Relaxed surfaces of BeGeSi29N40 (Pm)

Miller indices refer to the conventional cell with roughly a = 7.6 Å, b = 14.5 Å, c = 7.6 Å, beta = 120.0°. A slab's termination, or an adsorbate's site, needn't be the most stable one. Unless it was free, the lattice is the bulk crystal's, which may come from another functional.

A (100) slab (2 Be, 2 Ge, 80 N and 58 Si atoms), relaxed in r2SCAN with the first 55 atoms held:
142
Lattice="7.6312 0 0 0 14.4781 0 0 0 27.1432" pbc="T T F"
Si 2.227 4.342 11.239
Si 2.231 7.239 11.236
Si 2.227 10.136 11.239
Si 2.241 1.466 11.291
Si 2.241 13.012 11.291
N 1.389 2.903 11.735
N 1.389 5.792 11.694
N 1.389 8.686 11.694
N 1.389 11.575 11.735
N 1.436 0 11.788
N 6.627 1.433 11.881
N 3.848 1.479 11.875
N 3.827 4.344 11.916
N 6.617 4.338 11.903
N 3.827 7.239 11.92
N 6.618 7.239 11.904
N 3.827 10.134 11.916
N 6.617 10.14 11.903
N 3.848 12.999 11.875
N 6.627 13.045 11.881
Si 7.422 2.887 12.42
Si 7.434 5.789 12.407
Si 7.434 8.689 12.407
Si 7.422 11.591 12.42
Si 7.424 0 12.491
Si 4.059 1.455 13.572
Si 4.044 4.344 13.639
Si 4.042 7.239 13.643
Si 4.044 10.134 13.639
Si 4.059 13.023 13.572
N 4.8 0 14.041
N 0.097 0 14.135
N 0.006 2.874 14.143
N 4.864 2.891 14.125
N 0.016 5.784 14.129
N 4.857 5.79 14.147
N 0.016 8.694 14.129
N 4.857 8.688 14.147
N 0.006 11.604 14.143
N 4.864 11.587 14.125
N 2.494 1.475 14.339
N 2.454 4.348 14.344
N 2.453 7.239 14.349
N 2.454 10.13 14.344
N 2.494 13.003 14.339
Si 1.662 0 14.72
Si 1.614 2.9 14.794
Si 1.613 5.792 14.807
Si 1.613 8.686 14.807
Si 1.614 11.579 14.794
Si 6.243 2.839 15.177
Si 6.261 5.777 15.174
Si 6.261 8.701 15.174
Si 6.243 11.64 15.177
Be 7.005 0 15.561
N 1.355 0.072 7.392
N 1.305 2.951 7.489
N 3.906 5.456 7.507
N 3.852 8.638 7.47
N 1.177 11.498 7.544
N 3.932 11.877 7.544
N 4.1 2.276 7.642
Si 0.38 4.301 7.569
N 1.113 5.8 7.565
N 1.051 8.677 7.615
Si 0.261 10.152 7.607
N 4.095 0.721 7.659
Si 0.263 7.225 7.69
N 6.376 4.293 7.8
N 6.258 7.206 7.772
N 6.259 10.156 7.76
N 6.379 13.098 7.897
Ge 0.558 13.13 8.032
Si 0.739 1.43 8.118
N 6.673 1.47 8.139
Si 5.366 5.72 8.185
Si 5.318 8.698 8.163
Si 5.4 11.678 8.2
Si 5.56 0.11 8.283
Si 5.602 2.8 8.3
Be 2.728 0.077 8.433
Si 2.671 5.77 8.536
Si 2.635 8.69 8.54
Si 2.675 11.597 8.546
Si 2.744 2.896 8.558
N 2.106 1.528 9.469
N 2.466 4.342 9.52
N 2.397 7.219 9.493
N 2.459 10.119 9.519
N 2.215 13.021 9.487
N 5.303 5.795 9.94
N 5.301 8.685 9.929
N 5.277 2.924 9.988
N 5.318 11.567 9.951
N 5.267 14.467 9.989
Si 5.245 1.44 10.888
Si 5.218 4.364 10.906
Si 5.226 7.248 10.878
Si 5.222 10.132 10.88
Si 5.247 13.016 10.874
Ge 4.545 -0.001 15.975
N 6.185 4.314 16.121
N 6.213 7.239 16.118
N 6.185 10.163 16.123
N 6.171 1.392 16.197
N 6.17 13.087 16.197
N 1.301 0 16.47
N 1.468 2.879 16.537
N 1.511 5.786 16.545
N 1.509 8.691 16.545
N 1.468 11.599 16.538
Si 1.391 1.428 17.488
Si 1.262 4.333 17.507
Si 1.256 7.239 17.509
Si 1.263 10.145 17.507
Si 1.392 13.05 17.488
Si 6.215 4.336 17.887
Si 6.224 7.239 17.882
Si 6.216 10.142 17.888
Si 6.165 1.448 17.951
Si 6.166 13.03 17.951
Si 3.645 5.785 18.348
N 5.274 5.79 18.284
Si 3.647 8.693 18.349
N 5.275 8.687 18.286
N 2.878 1.398 18.423
Si 3.636 2.85 18.401
N 5.28 2.9 18.374
N 2.85 4.329 18.416
N 2.841 7.239 18.439
N 2.851 10.149 18.415
Si 3.637 11.628 18.4
N 5.281 11.579 18.375
N 2.879 13.08 18.423
N 5.397 0 18.596
N 0.096 1.342 18.587
N 0.048 4.268 18.569
N 0.049 7.237 18.579
N 0.049 10.21 18.57
N 0.097 13.137 18.587
Si 3.661 0 19.428
Si 7.571 0 19.805

A (10-1) slab (2 Be, 2 Ge, 80 N and 58 Si atoms), relaxed in r2SCAN with the first 60 atoms held:
142
Lattice="7.6537 0 0 0 14.4781 0 0 0 26.3064" pbc="T T F"
Si 1.341 0 11.151
Si 1.38 2.9 11.23
Si 1.39 5.792 11.237
Si 1.39 8.686 11.237
Si 1.38 11.579 11.23
Si 6.066 2.887 11.616
Si 6.06 5.789 11.599
Si 6.06 8.689 11.599
Si 6.066 11.591 11.616
Si 6.128 0 11.65
N 5.2 1.433 12.034
N 5.2 13.045 12.034
N 5.214 4.338 12.053
N 5.216 7.239 12.053
N 5.214 10.14 12.053
N 0.049 0 12.212
N 2.797 2.897 12.238
N 2.797 11.581 12.238
N 2.679 0 12.349
N 0.011 2.874 12.294
N 0.004 5.784 12.279
N 2.804 5.791 12.252
N 0.004 8.694 12.279
N 2.804 8.687 12.252
N 0.011 11.604 12.294
Si 3.605 1.45 12.726
Si 3.605 13.029 12.726
Si 3.62 4.343 12.752
Si 3.623 7.239 12.754
Si 3.62 10.135 12.752
Be 0.92 0 13.552
Si 0.206 2.839 14.019
Si 0.212 5.777 14.002
Si 0.212 8.701 14.002
Si 0.206 11.64 14.019
N 3.801 1.479 14.435
N 3.801 12.999 14.435
N 1.019 4.315 14.511
N 3.826 4.344 14.474
N 1.026 7.239 14.497
N 3.83 7.239 14.476
N 3.826 10.134 14.474
N 1.019 10.163 14.511
N 1.021 1.384 14.587
N 1.021 13.094 14.587
N 6.153 0 14.697
N 6.258 2.891 14.685
N 6.273 5.79 14.701
N 6.273 8.688 14.701
N 6.258 11.587 14.685
Si 5.375 1.455 15.103
Si 5.375 13.023 15.103
Si 5.426 4.344 15.15
Si 5.428 7.239 15.154
Si 5.426 10.134 15.15
Si 2.49 1.466 15.532
Si 2.438 4.342 15.518
Si 2.438 7.239 15.514
Si 2.438 10.136 15.518
Si 2.49 13.012 15.532
Be 3.99 0 7.47
N 7.617 1.448 7.803
N 7.636 4.355 7.838
N 0.004 7.239 7.843
N 7.636 10.123 7.838
N 7.617 13.03 7.803
N 4.854 7.239 7.947
N 2.445 0 8.014
N 4.776 1.365 8.039
Si 4.023 2.85 8.027
N 4.839 4.311 7.976
N 4.839 10.167 7.976
Si 4.023 11.628 8.027
N 4.776 13.113 8.039
N 2.39 2.905 8.072
N 2.422 5.791 8.149
Si 4.052 5.779 8.063
N 2.422 8.687 8.149
Si 4.052 8.699 8.063
N 2.39 11.573 8.072
Si 1.458 1.422 8.418
Si 1.458 13.056 8.418
Si 1.447 4.341 8.512
Si 1.462 7.239 8.531
Si 1.447 10.137 8.512
Si 6.395 1.446 8.852
Si 6.425 4.327 8.903
Si 6.433 7.239 8.89
Si 6.425 10.151 8.903
Si 6.395 13.032 8.852
Ge 3.92 0 9.708
N 6.183 0 9.881
N 6.192 2.881 9.882
N 6.148 5.789 9.863
N 6.148 8.689 9.863
N 6.192 11.597 9.882
N 1.503 1.455 10.231
N 1.503 13.023 10.231
N 1.44 4.343 10.29
N 1.444 7.239 10.3
N 1.44 10.135 10.29
Ge 0.052 0 15.831
N 2.474 0 16.465
N 2.408 2.899 16.474
N 2.379 5.791 16.456
N 2.379 8.687 16.456
N 2.408 11.579 16.474
N 5.292 1.448 16.874
N 5.304 4.345 16.882
N 5.336 7.239 16.896
N 5.304 10.133 16.882
N 5.292 13.03 16.874
Si 5.027 0 17.881
Si 5.042 2.9 17.856
Si 5.04 5.788 17.859
Si 5.04 8.69 17.859
Si 5.042 11.578 17.856
Si 2.373 2.893 18.244
Si 2.362 5.792 18.222
Si 2.362 8.686 18.222
Si 2.373 11.585 18.244
Si 2.376 0 18.265
N 1.405 1.439 18.607
Si 7.415 1.407 18.587
N 1.408 4.341 18.615
N 1.391 7.239 18.6
N 1.408 10.137 18.615
N 1.405 13.039 18.607
Si 7.415 13.071 18.587
N 6.636 2.878 18.747
Si 7.433 4.332 18.708
Si 7.415 7.239 18.69
Si 7.433 10.146 18.708
N 6.636 11.6 18.747
N 6.618 5.78 18.809
N 6.618 8.698 18.809
N 6.569 0 18.892
N 3.834 2.893 18.927
N 3.819 5.794 18.912
N 3.819 8.684 18.912
N 3.834 11.585 18.927
N 3.826 0 18.953

A (001) slab (2 Be, 2 Ge, 80 N and 58 Si atoms), relaxed in r2SCAN with the first 55 atoms held:
142
Lattice="7.6309 0 0 0 14.4781 0 0 0 27.1437" pbc="T T F"
Si 2.516 0 12.044
Si 2.455 2.887 12.007
Si 2.438 5.789 12.011
Si 2.438 8.689 12.011
Si 2.455 11.591 12.007
Si 5.433 2.839 12.354
Si 5.422 5.777 12.368
Si 5.422 8.701 12.368
Si 5.433 11.64 12.354
N 6.333 1.384 12.775
N 6.266 4.315 12.811
N 6.258 7.239 12.824
N 6.266 10.163 12.811
N 6.333 13.094 12.775
N 1.03 5.792 13.032
N 1.03 8.686 13.032
N 1.088 0 13.12
N 3.791 0 13.124
N 1.066 2.903 13.053
N 3.843 2.874 13.05
N 3.826 5.784 13.052
N 3.826 8.694 13.052
N 1.066 11.575 13.053
N 3.843 11.604 13.05
Be 5.388 0 13.206
Si 0.219 4.342 13.534
Si 0.215 7.239 13.536
Si 0.219 10.136 13.534
Si 0.257 1.466 13.572
Si 0.257 13.012 13.572
Si 3.521 0 14.774
Si 3.609 2.9 14.769
Si 3.62 5.792 14.774
Si 3.62 8.686 14.774
Si 3.609 11.579 14.769
N 5.229 0 15.331
N 2.777 1.475 15.306
N 7.596 1.479 15.256
N 0.011 4.344 15.258
N 2.801 4.348 15.274
N 0.015 7.239 15.261
N 2.806 7.239 15.275
N 0.011 10.134 15.258
N 2.801 10.13 15.274
N 2.777 13.003 15.306
N 7.596 12.999 15.256
N 5.192 2.897 15.489
N 5.207 5.791 15.488
N 5.207 8.687 15.488
N 5.192 11.581 15.489
Si 6.02 1.45 15.944
Si 6.05 4.343 15.944
Si 6.053 7.239 15.945
Si 6.05 10.135 15.944
Si 6.02 13.029 15.944
Si 3.592 11.524 7.394
Si 7.473 11.601 7.76
N 3.81 1.448 8.518
N 3.851 4.367 8.622
N 3.844 7.313 8.616
N 3.821 12.891 8.56
N 6.648 1.437 8.691
Si 7.448 2.878 8.747
N 6.64 4.339 8.725
N 3.837 10.236 8.659
N 6.649 10.17 8.715
N 1.503 11.576 8.701
N 6.672 12.989 8.682
Si 7.443 5.793 8.818
N 6.646 7.246 8.758
Si 7.421 8.735 8.79
N 1.48 14.469 8.806
N 1.438 2.9 8.903
N 1.44 5.792 8.911
N 1.432 8.687 8.897
Si 7.459 14.427 8.98
Si 2.378 1.43 9.263
Si 2.389 4.339 9.299
Si 2.383 7.246 9.297
Si 2.285 10.158 9.331
Si 2.297 13.017 9.296
Si 5.037 1.446 9.555
Si 5.159 13.002 9.57
Si 5.071 4.331 9.674
Si 5.067 7.245 9.666
Si 5.191 10.164 9.681
N 5.166 14.463 10.488
N 5.305 2.86 10.624
N 5.323 5.789 10.641
N 5.277 8.702 10.642
N 5.253 11.613 10.645
N 2.373 1.436 11.063
N 2.385 4.34 11.075
N 2.383 7.239 11.072
N 2.38 10.139 11.068
N 2.372 13.037 11.055
Ge 6.848 14.471 11.341
Si 1.369 1.415 16.295
Si 1.399 4.354 16.268
Si 1.41 7.245 16.297
Si 1.403 10.144 16.305
Si 1.361 13.039 16.317
N 1.396 2.915 17.192
N 1.466 5.788 17.245
N 1.332 14.473 17.201
N 1.46 8.685 17.262
N 1.428 11.578 17.264
N 6.231 4.321 17.67
N 6.187 7.217 17.691
N 6.195 10.139 17.68
N 6.181 13.069 17.672
N 5.919 1.445 17.764
Si 6.432 5.766 18.644
Si 6.38 8.688 18.642
Si 6.386 11.605 18.641
Si 6.536 2.918 18.666
Si 6.604 14.447 18.708
Be 1.711 0.119 18.885
Si 1.754 2.722 18.866
Si 1.49 5.688 18.993
Si 1.421 8.687 19.023
Si 1.457 11.713 19.024
N 2.819 1.438 19.063
Si 4.445 1.438 19.111
N 2.495 4.258 19.381
N 2.356 7.19 19.436
N 2.371 13.113 19.44
N 0.232 2.238 19.532
Si 3.991 7.212 19.485
N 4.772 8.674 19.525
Si 3.963 10.138 19.514
N 2.328 10.162 19.456
N 0.257 0.693 19.581
Si 4.127 4.287 19.592
N 4.858 5.792 19.594
N 4.874 11.508 19.612
N 5.083 2.942 19.699
N 0.026 5.428 19.676
N 7.586 8.646 19.723
N 7.599 11.917 19.683
Ge 4.056 13.105 19.67
N 5.14 0.015 19.754
